Relaxed surfaces of Sr3RhZn2 (Pnma)

Miller indices refer to the conventional cell with roughly a = 12.7 Å, b = 4.4 Å, c = 13.0 Å. A slab's termination, or an adsorbate's site, needn't be the most stable one. Unless it was free, the lattice is the bulk crystal's, which may come from another functional.

A (101) slab (4 Rh, 12 Sr and 8 Zn atoms), relaxed in RPBE:
24
Lattice="4.4883 0 0 0 18.545 0 0 0 24.415" pbc="T T F"
Sr 1.122 13.132 7.778
Sr 3.366 16.838 8.327
Sr 1.122 8.754 9.481
Zn 3.366 11.42 9.634
Zn 3.366 1.721 9.742
Rh 3.366 14.014 9.724
Zn 1.122 15.308 10.113
Sr 1.122 4.218 10.589
Zn 3.366 6.736 10.948
Sr 1.122 0.143 11.522
Sr 1.122 12.491 11.756
Rh 3.366 2.386 12.203
Rh 1.122 7.042 12.212
Sr 3.366 15.482 12.659
Sr 3.366 9.285 12.893
Zn 1.122 2.692 13.467
Sr 3.366 5.21 13.826
Zn 3.366 12.665 14.302
Zn 1.122 7.707 14.673
Rh 1.122 13.959 14.691
Zn 1.122 16.553 14.781
Sr 3.366 0.674 14.934
Sr 1.122 11.135 16.088
Sr 3.366 14.841 16.637

A (101) slab with O added as an adsorbate (1 O, 8 Rh, 24 Sr and 16 Zn atoms), relaxed in RPBE with the first 26 atoms held:
49
Lattice="8.9767 0 0 0 18.545 0 0 0 24.415" pbc="T T F"
Sr 1.122 13.132 6.528
Sr 5.61 13.132 6.528
Sr 3.366 16.838 7.077
Sr 7.855 16.838 7.077
Sr 1.122 8.754 8.231
Sr 5.61 8.754 8.231
Zn 3.366 11.42 8.384
Zn 7.855 11.42 8.384
Zn 3.366 1.721 8.492
Zn 7.855 1.721 8.492
Rh 3.366 14.014 8.474
Rh 7.855 14.014 8.474
Zn 1.122 15.308 8.863
Zn 5.61 15.308 8.863
Sr 1.122 4.218 9.339
Sr 5.61 4.218 9.339
Zn 3.366 6.736 9.698
Zn 7.855 6.736 9.698
Sr 1.122 0.143 10.272
Sr 5.61 0.143 10.272
Sr 1.122 12.491 10.506
Sr 5.61 12.491 10.506
Rh 3.366 2.386 10.953
Rh 7.855 2.386 10.953
Rh 1.122 7.042 10.962
Rh 5.61 7.042 10.962
Sr 3.366 15.496 11.469
Sr 7.855 15.457 11.48
Sr 3.366 9.294 11.582
Sr 7.855 9.278 11.676
Zn 1.12 2.684 12.227
Zn 5.612 2.684 12.227
Sr 3.366 5.197 12.576
Sr 7.855 5.208 12.582
Zn 3.366 12.676 12.94
Zn 7.855 12.596 13.128
Zn 1.183 7.726 13.42
Zn 5.55 7.726 13.42
Rh 1.077 13.966 13.364
Rh 5.656 13.965 13.364
Sr 3.366 0.681 13.7
Sr 7.855 0.663 13.692
Zn 1.165 16.501 13.689
Zn 5.568 16.5 13.689
Sr 1.38 11.131 15.049
Sr 5.353 11.131 15.048
Sr 7.855 14.788 15.435
Sr 3.366 14.307 15.604
O 3.366 11.969 15.839

A (101) slab with O added as an adsorbate (1 O, 8 Rh, 24 Sr and 16 Zn atoms), relaxed in RPBE with the first 26 atoms held:
49
Lattice="8.9767 0 0 0 18.545 0 0 0 24.415" pbc="T T F"
Sr 1.122 13.132 6.528
Sr 5.61 13.132 6.528
Sr 3.366 16.838 7.077
Sr 7.855 16.838 7.077
Sr 1.122 8.754 8.231
Sr 5.61 8.754 8.231
Zn 3.366 11.42 8.384
Zn 7.855 11.42 8.384
Zn 3.366 1.721 8.492
Zn 7.855 1.721 8.492
Rh 3.366 14.014 8.474
Rh 7.855 14.014 8.474
Zn 1.122 15.308 8.863
Zn 5.61 15.308 8.863
Sr 1.122 4.218 9.339
Sr 5.61 4.218 9.339
Zn 3.366 6.736 9.698
Zn 7.855 6.736 9.698
Sr 1.122 0.143 10.272
Sr 5.61 0.143 10.272
Sr 1.122 12.491 10.506
Sr 5.61 12.491 10.506
Rh 3.366 2.386 10.953
Rh 7.855 2.386 10.953
Rh 1.122 7.042 10.962
Rh 5.61 7.042 10.962
Sr 3.391 15.466 11.467
Sr 7.83 15.466 11.467
Sr 3.35 9.279 11.662
Sr 7.871 9.279 11.662
Zn 1.122 2.682 12.227
Zn 5.61 2.672 12.23
Sr 3.371 5.193 12.575
Sr 7.849 5.193 12.575
Zn 3.357 12.666 13.076
Zn 7.864 12.666 13.076
Rh 1.122 14.026 13.136
Zn 1.122 7.667 13.443
Zn 5.61 7.699 13.422
Rh 5.61 13.824 13.54
Zn 1.122 16.581 13.537
Sr 3.365 0.646 13.69
Sr 7.855 0.646 13.69
Zn 5.61 16.364 13.818
Sr 5.61 11.054 14.826
Sr 1.122 11.456 15.218
Sr 3.024 14.636 15.664
Sr 8.196 14.636 15.664
O 1.122 13.46 16.334

A (101) slab (8 Rh, 24 Sr and 16 Zn atoms), relaxed in RPBE with the first 26 atoms held:
48
Lattice="8.9767 0 0 0 18.545 0 0 0 24.415" pbc="T T F"
Sr 1.122 13.132 6.528
Sr 5.61 13.132 6.528
Sr 3.366 16.838 7.077
Sr 7.855 16.838 7.077
Sr 1.122 8.754 8.231
Sr 5.61 8.754 8.231
Zn 3.366 11.42 8.384
Zn 7.855 11.42 8.384
Zn 3.366 1.721 8.492
Zn 7.855 1.721 8.492
Rh 3.366 14.014 8.474
Rh 7.855 14.014 8.474
Zn 1.122 15.308 8.863
Zn 5.61 15.308 8.863
Sr 1.122 4.218 9.339
Sr 5.61 4.218 9.339
Zn 3.366 6.736 9.698
Zn 7.855 6.736 9.698
Sr 1.122 0.143 10.272
Sr 5.61 0.143 10.272
Sr 1.122 12.491 10.506
Sr 5.61 12.491 10.506
Rh 3.366 2.386 10.953
Rh 7.855 2.386 10.953
Rh 1.122 7.042 10.962
Rh 5.61 7.042 10.962
Sr 3.366 15.482 11.416
Sr 7.855 15.482 11.416
Sr 3.366 9.282 11.647
Sr 7.855 9.282 11.649
Zn 1.122 2.69 12.218
Zn 5.611 2.69 12.218
Sr 3.366 5.203 12.577
Sr 7.855 5.203 12.577
Zn 3.366 12.654 13.056
Zn 7.855 12.651 13.054
Zn 1.123 7.698 13.429
Zn 5.609 7.698 13.429
Rh 1.122 13.952 13.442
Rh 5.611 13.952 13.442
Zn 1.122 16.558 13.538
Zn 5.611 16.557 13.538
Sr 3.366 0.679 13.695
Sr 7.855 0.678 13.695
Sr 1.123 11.131 14.854
Sr 5.61 11.131 14.854
Sr 3.366 14.839 15.395
Sr 7.855 14.838 15.395

A (101) slab with O2H added as an adsorbate (1 H, 2 O, 8 Rh, 24 Sr and 16 Zn atoms), relaxed in RPBE with the first 26 atoms held:
51
Lattice="8.9767 0 0 0 18.545 0 0 0 24.415" pbc="T T F"
Sr 1.122 13.132 6.528
Sr 5.61 13.132 6.528
Sr 3.366 16.838 7.077
Sr 7.855 16.838 7.077
Sr 1.122 8.754 8.231
Sr 5.61 8.754 8.231
Zn 3.366 11.42 8.384
Zn 7.855 11.42 8.384
Zn 3.366 1.721 8.492
Zn 7.855 1.721 8.492
Rh 3.366 14.014 8.474
Rh 7.855 14.014 8.474
Zn 1.122 15.308 8.863
Zn 5.61 15.308 8.863
Sr 1.122 4.218 9.339
Sr 5.61 4.218 9.339
Zn 3.366 6.736 9.698
Zn 7.855 6.736 9.698
Sr 1.122 0.143 10.272
Sr 5.61 0.143 10.272
Sr 1.122 12.491 10.506
Sr 5.61 12.491 10.506
Rh 3.366 2.386 10.953
Rh 7.855 2.386 10.953
Rh 1.122 7.042 10.962
Rh 5.61 7.042 10.962
Sr 3.362 15.49 11.448
Sr 7.859 15.49 11.448
Sr 3.359 9.264 11.626
Sr 7.862 9.264 11.626
Zn 5.611 2.602 12.248
Zn 1.122 2.698 12.158
Sr 3.372 5.162 12.58
Sr 7.848 5.163 12.58
Zn 3.355 12.628 13.042
Zn 7.866 12.628 13.043
Zn 1.122 7.679 13.423
Zn 5.61 7.692 13.414
Rh 5.611 13.947 13.457
Rh 1.123 13.951 13.491
Zn 1.124 16.519 13.566
Zn 5.61 16.519 13.676
Sr 2.979 0.955 14.121
Sr 8.244 0.955 14.122
O 1.123 2.367 14.076
Sr 1.123 11.087 14.817
Sr 5.611 11.061 14.782
O 1.123 18.123 15.226
Sr 3.392 14.689 15.455
Sr 7.83 14.691 15.454
H 1.124 17.588 16.036

A (101) slab (8 Rh, 24 Sr and 16 Zn atoms), relaxed in r2SCAN+rVV10:
48
Lattice="4.3662 0 0 0 18.0232 0 0 0 33.2411" pbc="T T F"
Sr 1.092 12.767 7.808
Sr 3.275 16.404 8.313
Sr 1.092 8.573 9.362
Zn 3.275 11.127 9.624
Zn 3.275 1.582 9.72
Rh 3.275 13.662 9.771
Zn 1.092 14.908 10.128
Sr 1.092 4.034 10.393
Zn 3.275 6.58 10.767
Sr 1.092 0.078 11.474
Sr 1.092 12.128 11.697
Rh 1.092 6.873 11.999
Rh 3.275 2.258 12.075
Sr 3.275 15.03 12.694
Sr 3.275 8.977 12.807
Zn 1.092 2.598 13.321
Sr 3.275 5.061 13.495
Zn 3.275 12.235 14.185
Zn 1.092 7.294 14.515
Rh 1.092 13.502 14.532
Sr 3.275 0.656 14.922
Zn 1.092 16.009 14.907
Sr 1.092 10.705 16.074
Sr 3.275 14.235 16.586
Sr 1.092 3.788 16.656
Sr 3.275 7.319 17.167
Zn 3.275 2.015 18.334
Sr 1.092 17.367 18.319
Rh 3.275 4.521 18.709
Zn 3.275 10.729 18.726
Zn 1.092 5.788 19.056
Sr 1.092 12.962 19.747
Zn 3.275 15.425 19.92
Sr 1.092 9.047 20.434
Sr 1.092 2.993 20.547
Rh 3.275 11.151 21.242
Rh 1.092 15.765 21.166
Sr 3.275 5.895 21.544
Sr 3.275 17.945 21.768
Zn 1.092 11.444 22.474
Sr 3.275 13.989 22.848
Zn 3.275 3.115 23.113
Rh 1.092 4.361 23.47
Zn 1.092 16.441 23.521
Zn 1.092 6.896 23.617
Sr 3.275 9.45 23.879
Sr 1.092 1.619 24.928
Sr 3.275 5.256 25.433

A (210) slab (12 Rh, 36 Sr and 24 Zn atoms), relaxed in r2SCAN+rVV10:
72
Lattice="12.8956 0 0 0 15.3231 0 0 0 25.9907" pbc="T T F"
Sr 0.732 3.891 7.796
Sr 5.715 11.553 7.796
Zn 0.18 7.098 8.347
Zn 6.267 14.759 8.347
Zn 10.456 3.755 8.407
Zn 8.887 11.417 8.407
Sr 3.838 6.946 8.609
Sr 2.61 14.608 8.609
Sr 4.72 2.597 8.986
Sr 1.728 10.258 8.986
Rh 11.4 5.688 9.505
Rh 7.943 13.349 9.505
Sr 8.991 0.963 9.687
Sr 10.352 8.624 9.687
Rh 1.806 1.953 9.754
Sr 8.083 5.24 9.837
Rh 4.642 9.614 9.754
Sr 11.26 12.902 9.837
Zn 0.273 0.204 10.617
Zn 6.174 7.866 10.617
Zn 2.371 4.194 10.653
Zn 4.077 11.855 10.653
Sr 12.254 3.29 11.212
Sr 7.089 10.951 11.212
Sr 0.715 6.913 11.356
Sr 5.732 14.575 11.356
Zn 6.743 2.364 11.641
Zn 12.601 10.026 11.641
Zn 10.523 6.222 11.776
Zn 8.82 13.884 11.776
Sr 2.658 1.586 12.496
Sr 4.817 5.182 12.492
Sr 3.79 9.248 12.496
Sr 1.631 12.843 12.492
Rh 8.184 0.722 12.852
Rh 11.16 8.384 12.852
Rh 1.736 4.451 13.139
Rh 4.712 12.112 13.139
Sr 9.106 3.587 13.494
Sr 8.079 7.653 13.498
Sr 10.238 11.249 13.494
Sr 11.265 15.315 13.498
Zn 2.372 6.613 14.215
Zn 4.076 14.274 14.215
Zn 0.295 2.809 14.35
Zn 6.153 10.47 14.35
Sr 12.18 5.921 14.635
Sr 7.163 13.583 14.635
Sr 5.807 1.883 14.779
Sr 0.641 9.545 14.779
Zn 8.818 0.98 15.338
Zn 10.525 8.641 15.338
Zn 6.721 4.969 15.373
Zn 12.622 12.631 15.373
Rh 8.254 3.22 16.237
Sr 4.812 7.595 16.154
Rh 11.089 10.882 16.237
Sr 1.636 15.256 16.154
Sr 2.544 4.211 16.304
Sr 3.904 11.872 16.304
Rh 1.496 7.147 16.486
Rh 4.952 14.809 16.486
Sr 11.168 2.576 17.004
Sr 8.176 10.238 17.004
Sr 9.057 5.888 17.382
Sr 10.286 13.55 17.382
Zn 4.009 1.418 17.583
Zn 12.715 5.737 17.644
Zn 2.439 9.079 17.583
Zn 6.628 13.399 17.644
Sr 7.18 1.282 18.194
Sr 12.163 8.944 18.194

A (013) slab (16 Rh, 48 Sr and 32 Zn atoms), relaxed in r2SCAN+rVV10:
96
Lattice="12.5913 0 0 0 18.3813 0 0 0 25.8203" pbc="T T F"
Sr 5.089 5.618 7.69
Sr 1.207 14.809 7.69
Sr 9.775 8.699 7.807
Sr 9.112 17.89 7.807
Zn 9.949 5.558 7.926
Zn 6.598 8.509 7.892
Zn 8.938 14.749 7.926
Zn 12.289 17.7 7.892
Sr 11.953 2.765 8.118
Sr 6.934 11.955 8.118
Rh 4.768 2.772 8.346
Rh 1.528 11.962 8.346
Sr 2.795 0.557 8.563
Sr 3.501 9.747 8.563
Sr 7.782 3.303 8.671
Sr 11.105 12.493 8.671
Sr 0.697 6.592 8.755
Rh 7.875 6.611 8.844
Sr 5.598 15.782 8.755
Rh 11.012 15.802 8.844
Zn 5.93 0.647 8.937
Zn 0.366 9.838 8.937
Zn 2.631 3.815 9.035
Zn 3.665 13.005 9.035
Zn 6.756 5.47 10.749
Zn 12.131 14.661 10.749
Zn 10.051 2.544 10.906
Rh 1.585 8.738 10.876
Zn 8.836 11.735 10.906
Rh 4.711 17.928 10.876
Sr 9.884 5.766 11.044
Sr 7.045 8.811 10.994
Sr 9.003 14.956 11.044
Sr 11.842 18.001 10.994
Sr 4.912 2.744 11.164
Sr 1.383 11.935 11.164
Sr 3.599 6.503 11.571
Sr 2.697 15.694 11.571
Sr 7.773 0.322 11.682
Sr 11.114 9.513 11.682
Sr 0.773 3.458 11.82
Sr 5.523 12.649 11.82
Zn 2.625 0.552 11.878
Rh 7.956 3.533 11.887
Zn 3.671 9.743 11.878
Rh 10.931 12.724 11.887
Zn 0.492 6.757 11.976
Zn 5.804 15.948 11.976
Zn 6.787 2.433 13.845
Zn 12.1 11.624 13.845
Rh 1.661 5.657 13.933
Zn 8.92 8.638 13.943
Rh 4.635 14.848 13.933
Zn 9.967 17.829 13.943
Sr 7.069 5.733 14
Sr 11.818 14.923 14
Sr 1.477 8.868 14.139
Sr 4.819 18.059 14.139
Sr 9.895 2.687 14.249
Sr 8.992 11.878 14.249
Sr 11.208 6.447 14.656
Sr 7.679 15.637 14.656
Sr 0.749 0.38 14.826
Sr 3.589 3.425 14.776
Sr 5.546 9.571 14.826
Sr 2.707 12.616 14.776
Rh 7.88 0.453 14.945
Zn 3.755 6.646 14.915
Rh 11.007 9.644 14.945
Zn 2.541 15.837 14.915
Zn 0.46 3.721 15.071
Zn 5.835 12.911 15.071
Zn 8.926 5.376 16.785
Zn 9.961 14.567 16.785
Zn 12.225 8.544 16.883
Zn 6.662 17.734 16.883
Rh 1.58 2.579 16.976
Rh 4.716 11.77 16.976
Sr 6.993 2.599 17.065
Sr 1.487 5.888 17.149
Sr 11.894 11.79 17.065
Sr 4.809 15.078 17.149
Sr 9.09 8.634 17.258
Sr 9.797 17.825 17.258
Rh 11.063 6.419 17.474
Rh 7.824 15.61 17.474
Sr 5.658 6.426 17.703
Sr 0.638 15.617 17.703
Zn 0.302 0.682 17.928
Zn 3.653 3.632 17.895
Zn 5.993 9.872 17.928
Zn 2.643 12.823 17.895
Sr 3.48 0.492 18.014
Sr 2.816 9.682 18.014
Sr 11.385 3.572 18.131
Sr 7.502 12.763 18.131

A (201) slab (8 Rh, 24 Sr and 16 Zn atoms), relaxed in r2SCAN+rVV10 with the first 29 atoms held:
48
Lattice="4.3662 0 0 0 28.7006 0 0 0 31.4455" pbc="T T F"
Sr 3.275 1.138 12.324
Zn 1.092 16.276 12.276
Sr 3.275 5.834 12.445
Sr 1.092 13.142 12.718
Sr 3.275 9.755 12.921
Zn 3.275 21.067 13.357
Zn 1.092 7.634 14.064
Sr 1.092 18.946 14.5
Sr 3.275 15.558 14.704
Sr 1.092 3.59 14.991
Sr 1.092 22.866 14.976
Zn 3.275 12.424 15.146
Sr 1.092 27.562 15.097
Rh 1.092 13.507 15.883
Rh 3.275 20.675 15.869
Zn 3.275 25.222 15.903
Zn 3.275 1.385 15.961
Sr 1.092 10.35 16.495
Sr 3.275 6.763 16.584
Zn 1.092 15.728 17.118
Rh 3.275 3.606 17.196
Zn 1.092 20.59 17.176
Rh 1.092 25.138 17.21
Zn 1.092 4.688 17.933
Sr 3.275 18.251 17.982
Sr 3.275 13.522 18.088
Sr 3.275 22.947 18.103
Sr 1.092 1.554 18.375
Sr 3.275 26.867 18.579
Zn 3.275 3.909 7.776
Sr 1.092 1.756 8.812
Sr 1.092 5.843 9.199
Sr 1.092 15.069 9.334
Sr 1.092 10.444 9.498
Rh 3.275 3.434 10.152
Zn 3.275 8.126 10.267
Zn 3.275 12.898 10.46
Sr 3.275 18.306 11.034
Zn 1.092 3.463 11.458
Rh 1.092 8.027 11.53
Rh 3.275 15.238 11.463
Zn 1.092 24.905 19.674
Sr 3.275 4.153 20.373
Zn 3.275 0.902 20.832
Rh 1.092 1.915 21.682
Sr 1.092 27.533 21.967
Zn 1.092 4.072 22.779
Sr 3.275 1.884 23.814

A (211) slab (12 Rh, 36 Sr and 24 Zn atoms), relaxed in r2SCAN+rVV10:
72
Lattice="13.6147 0 0 -2.8005 15.065 0 0 0 25.9515" pbc="T T F"
Sr 4.305 0.054 7.815
Sr 5.115 12.697 7.771
Sr 1.261 10.79 8.003
Sr 4.167 7.861 8.142
Zn 7.7 0.867 8.413
Sr 5.596 3.674 8.617
Rh 2.862 2.423 8.755
Sr -0.047 3.281 9.116
Zn 8.013 13.157 9.159
Zn 1.53 0.485 9.439
Rh 3.927 10.531 9.402
Zn 2.68 4.798 9.501
Zn 11.04 5.861 9.577
Sr 0.378 7.125 9.802
Rh 6.439 14.792 9.968
Zn 2.753 12.615 10.112
Zn -1.151 9.838 10.199
Sr 8.046 6.86 10.33
Sr 9.583 2.773 10.469
Zn 5.561 9.126 10.68
Rh 10.975 7.951 10.9
Sr 9.389 10.587 10.941
Sr 6.434 0.467 11.198
Sr -0.217 12.991 11.321
Sr 9.622 14.869 11.278
Sr 5.61 12.242 11.406
Sr 2.976 2.282 11.551
Rh 1.253 4.817 11.622
Zn 6.732 3.673 11.758
Sr 2.462 9.884 11.805
Sr 4.257 6.097 11.986
Zn 9.377 0.267 12.398
Zn -0.022 2.81 12.441
Sr 11.968 5.639 12.622
Rh 2.7 12.836 12.672
Zn 1.217 6.937 12.981
Zn 9.597 8.127 12.97
Rh 8.114 2.229 13.28
Sr -1.154 9.426 13.33
Zn 10.836 12.255 13.511
Zn 1.437 14.798 13.554
Sr 6.557 8.968 13.965
Sr 8.352 5.181 14.146
Zn 4.082 11.392 14.193
Rh 9.561 10.248 14.33
Sr 7.838 12.783 14.401
Sr 5.204 2.823 14.546
Sr 11.031 2.074 14.63
Sr 1.192 0.196 14.673
Sr 4.38 14.598 14.754
Sr 1.425 4.478 15.01
Rh -0.161 7.114 15.052
Zn 5.254 5.939 15.271
Sr 1.231 12.292 15.483
Sr 2.768 8.205 15.622
Zn 8.061 2.45 15.84
Zn 11.965 5.227 15.753
Rh 4.375 0.273 15.983
Sr 10.436 7.94 16.15
Zn -0.226 9.204 16.374
Rh 6.887 4.534 16.549
Zn 8.134 10.267 16.45
Zn 9.284 14.58 16.513
Zn 2.801 1.908 16.792
Sr 10.861 11.784 16.835
Rh 7.953 12.642 17.197
Sr 5.218 11.391 17.334
Zn 3.114 14.198 17.538
Sr 6.647 7.204 17.809
Sr 9.553 4.275 17.949
Sr 6.51 15.011 18.137
Sr 5.7 2.368 18.181

A (001) slab (4 Rh, 12 Sr and 8 Zn atoms), relaxed in r2SCAN+rVV10:
24
Lattice="4.3662 0 0 0 12.5913 0 0 0 31.4808" pbc="T T F"
Sr 1.092 0.948 7.967
Zn 3.275 0.594 10.228
Sr 3.275 3.784 10.156
Rh 1.092 1.715 10.818
Sr 1.092 11.034 11.681
Zn 1.092 3.507 12.582
Zn 3.275 8.802 12.967
Sr 3.275 1.284 13.235
Rh 3.275 10.934 14.147
Sr 3.275 5.571 14.173
Zn 1.092 12.054 14.797
Sr 1.092 9.025 15.307
Sr 1.092 2.729 16.173
Zn 1.092 5.758 16.683
Rh 3.275 4.638 17.334
Sr 3.275 11.867 17.308
Sr 3.275 7.579 18.246
Zn 3.275 2.507 18.513
Zn 1.092 9.803 18.898
Sr 1.092 4.738 19.8
Rh 1.092 8.011 20.663
Zn 3.275 6.89 21.253
Sr 3.275 10.08 21.325
Sr 1.092 7.244 23.513

A (102) slab (8 Rh, 24 Sr and 16 Zn atoms), relaxed in r2SCAN+rVV10 with the first 24 atoms held:
48
Lattice="4.3662 0 0 0 28.2924 0 0 0 29.9059" pbc="T T F"
Zn 3.275 15.618 12.67
Sr 3.275 0.079 12.776
Sr 3.275 7.135 12.811
Zn 3.275 10.766 13.126
Sr 1.092 13.176 13.342
Sr 1.092 3.64 13.439
Zn 1.092 25.835 13.599
Rh 1.092 16.334 13.767
Sr 3.275 18.539 13.824
Rh 1.092 23.317 13.943
Zn 3.275 22.008 14.002
Zn 1.092 6.284 15.135
Rh 3.275 4.976 15.194
Sr 1.092 9.754 15.313
Rh 3.275 11.958 15.371
Zn 3.275 2.457 15.538
Sr 3.275 24.652 15.698
Sr 3.275 15.116 15.795
Zn 1.092 17.527 16.011
Sr 1.092 21.158 16.326
Sr 1.092 28.213 16.361
Zn 1.092 12.675 16.467
Sr 1.092 4.042 17.368
Sr 3.275 7.166 17.508
Sr 1.092 20.356 7.914
Zn 1.092 23.058 9.34
Rh 3.275 21.796 9.577
Zn 3.275 19.381 10.135
Sr 1.092 16.935 10.684
Sr 1.092 21.113 11.738
Sr 3.275 24.282 11.659
Sr 3.275 18.403 18.373
Sr 3.275 11.283 18.476
Zn 3.275 26.794 18.476
Zn 3.275 21.884 18.847
Sr 1.092 24.38 19.091
Zn 1.092 8.738 19.162
Sr 3.275 1.477 19.464
Rh 1.092 27.508 19.555
Zn 3.275 4.951 19.789
Rh 1.092 6.261 19.779
Rh 3.275 23.176 20.994
Sr 1.092 20.959 21.123
Sr 3.275 7.698 21.378
Zn 1.092 0.587 21.583
Sr 3.275 26.348 21.69
Sr 1.092 4.052 21.948
Zn 1.092 23.839 22.128

A (100) slab (4 Rh, 12 Sr and 8 Zn atoms), relaxed in r2SCAN+rVV10:
24
Lattice="4.3662 0 0 0 12.8956 0 0 0 29.0286" pbc="T T F"
Sr 1.092 3.805 7.604
Zn 3.275 6.222 7.614
Rh 3.275 4.734 9.521
Sr 1.092 7.303 9.785
Sr 3.275 1.785 10.614
Zn 1.092 4.157 10.724
Zn 3.275 8.759 11.856
Sr 1.092 11.192 12.185
Sr 3.275 5.719 12.638
Rh 1.092 8.108 12.903
Zn 3.275 0.132 14.086
Sr 1.092 2.562 14.058
Zn 1.092 6.58 14.942
Sr 3.275 9.01 14.97
Rh 3.275 1.66 16.125
Sr 1.092 12.167 16.391
Sr 3.275 4.744 16.844
Zn 1.092 2.312 17.173
Zn 3.275 10.605 18.304
Sr 1.092 8.233 18.414
Sr 3.275 0.855 19.244
Rh 1.092 11.182 19.507
Sr 3.275 10.253 21.425
Zn 1.092 12.67 21.415

A (010) slab (12 Rh, 36 Sr and 24 Zn atoms), relaxed in r2SCAN+rVV10:
72
Lattice="12.5913 0 0 0 12.8956 0 0 0 26.3156" pbc="T T F"
Sr 9.745 2.742 7.613
Sr 3.449 3.706 7.613
Sr 1.104 7.14 7.551
Sr 5.545 8.269 7.61
Sr 11.841 11.074 7.61
Sr 7.399 12.203 7.551
Zn 8.977 6.932 7.741
Zn 2.681 12.412 7.741
Zn 6.485 2.447 7.932
Zn 0.189 4.001 7.932
Rh 11.037 8.249 8.103
Rh 4.741 11.094 8.103
Zn 9.91 0.117 9.637
Zn 3.615 6.331 9.637
Rh 7.905 1.651 9.725
Rh 1.61 4.797 9.725
Sr 0.696 1.486 9.812
Sr 6.992 4.962 9.812
Sr 9.038 9.273 9.945
Sr 2.743 10.07 9.945
Sr 4.811 0.57 9.95
Sr 11.106 5.878 9.95
Zn 12.208 8.853 10.107
Zn 5.912 10.49 10.107
Zn 6.779 2.383 11.936
Sr 9.897 2.626 11.902
Sr 3.602 3.822 11.902
Zn 0.484 4.065 11.936
Zn 8.864 6.806 12.081
Sr 1.441 7.085 12.107
Sr 7.737 12.258 12.107
Zn 2.568 12.538 12.081
Sr 5.534 8.066 12.152
Rh 10.97 8.179 12.217
Rh 4.675 11.165 12.217
Sr 11.83 11.278 12.152
Rh 7.917 1.731 14.099
Rh 1.621 4.717 14.099
Zn 10.023 0.358 14.234
Sr 4.854 0.637 14.208
Sr 0.762 1.618 14.164
Sr 7.057 4.83 14.164
Sr 11.15 5.811 14.208
Zn 3.728 6.09 14.234
Zn 12.108 8.83 14.379
Sr 8.99 9.074 14.413
Sr 2.694 10.27 14.413
Zn 5.812 10.513 14.379
Zn 6.679 2.406 16.209
Zn 0.384 4.042 16.209
Sr 9.849 2.825 16.371
Sr 3.553 3.623 16.371
Sr 1.485 7.018 16.366
Sr 7.781 12.326 16.366
Sr 5.6 7.933 16.503
Sr 11.895 11.41 16.503
Rh 10.982 8.099 16.59
Rh 4.686 11.245 16.59
Zn 8.977 6.564 16.679
Zn 2.681 12.779 16.679
Rh 7.85 1.802 18.213
Rh 1.555 4.646 18.213
Zn 12.402 8.895 18.383
Zn 6.107 10.449 18.383
Zn 9.91 0.484 18.574
Zn 3.615 5.964 18.574
Sr 0.751 1.821 18.706
Sr 7.046 4.627 18.706
Sr 9.142 9.19 18.703
Sr 2.846 10.153 18.703
Sr 5.192 0.693 18.765
Sr 11.488 5.755 18.765

A (111) slab (12 Rh, 36 Sr and 24 Zn atoms), relaxed in r2SCAN+rVV10:
72
Lattice="13.3268 0 0 1.4305 13.5393 0 0 0 29.0747" pbc="T T F"
Sr 6.462 13.27 7.877
Sr 3.821 4.201 8.458
Zn 9.581 12.815 8.933
Sr 1.377 7.792 9.078
Sr 7.713 2.488 9.324
Sr 12.653 11.633 9.391
Sr 8.514 9.978 9.848
Rh 3.941 6.603 9.976
Zn 4.733 1.615 10.415
Zn 11.644 8.566 10.427
Zn 2.231 10.66 10.418
Zn 6.11 7.63 10.524
Rh 7.726 13.166 10.453
Zn 11.852 1.509 10.958
Rh 9.909 3.025 11.099
Zn 2.273 5.399 11.207
Sr 9.3 6.005 11.173
Rh 13.647 9.564 11.438
Sr 5.092 11.879 11.405
Sr 9.083 0.245 11.964
Sr 5.245 4.805 11.984
Sr 1.754 2.448 12.211
Sr 3.233 8.22 12.301
Zn 8.001 11.666 12.556
Zn 8.113 3.191 12.698
Sr 13.082 6.569 12.807
Sr 14.406 12.418 12.894
Sr 11.021 10.005 13.175
Sr 5.693 1.104 13.384
Sr 11.124 3.144 13.687
Rh 2.595 5.316 13.706
Sr 7.079 8.67 13.655
Zn 13.95 9.372 14.034
Zn 4.258 13.352 14.183
Zn 10.207 7.036 14.333
Rh 6.222 11.785 14.313
Zn 4.55 6.504 14.742
Rh 8.535 1.754 14.762
Zn 10.5 0.187 14.892
Zn 0.807 4.167 15.041
Sr 7.678 4.87 15.42
Rh 12.163 8.223 15.368
Sr 3.634 10.395 15.387
Sr 9.065 12.435 15.69
Sr 3.736 3.534 15.9
Sr 0.351 1.121 16.18
Sr 1.675 6.97 16.267
Zn 6.644 10.348 16.377
Zn 6.757 1.873 16.519
Sr 11.525 5.32 16.774
Sr 13.003 11.091 16.864
Sr 9.512 8.734 17.091
Sr 5.674 13.295 17.11
Rh 1.111 3.975 17.636
Sr 9.666 1.66 17.67
Sr 5.457 7.534 17.901
Zn 12.484 8.14 17.868
Rh 4.848 10.514 17.976
Zn 2.905 12.03 18.117
Rh 7.031 0.374 18.622
Zn 3.114 4.973 18.647
Zn 8.647 5.909 18.55
Zn 12.527 2.88 18.656
Zn 10.024 11.925 18.66
Rh 10.816 6.936 19.099
Sr 6.243 3.561 19.227
Sr 2.104 1.906 19.684
Sr 7.045 11.051 19.751
Sr 13.38 5.747 19.997
Zn 5.176 0.724 20.142
Sr 10.936 9.338 20.617
Sr 8.295 0.269 21.198
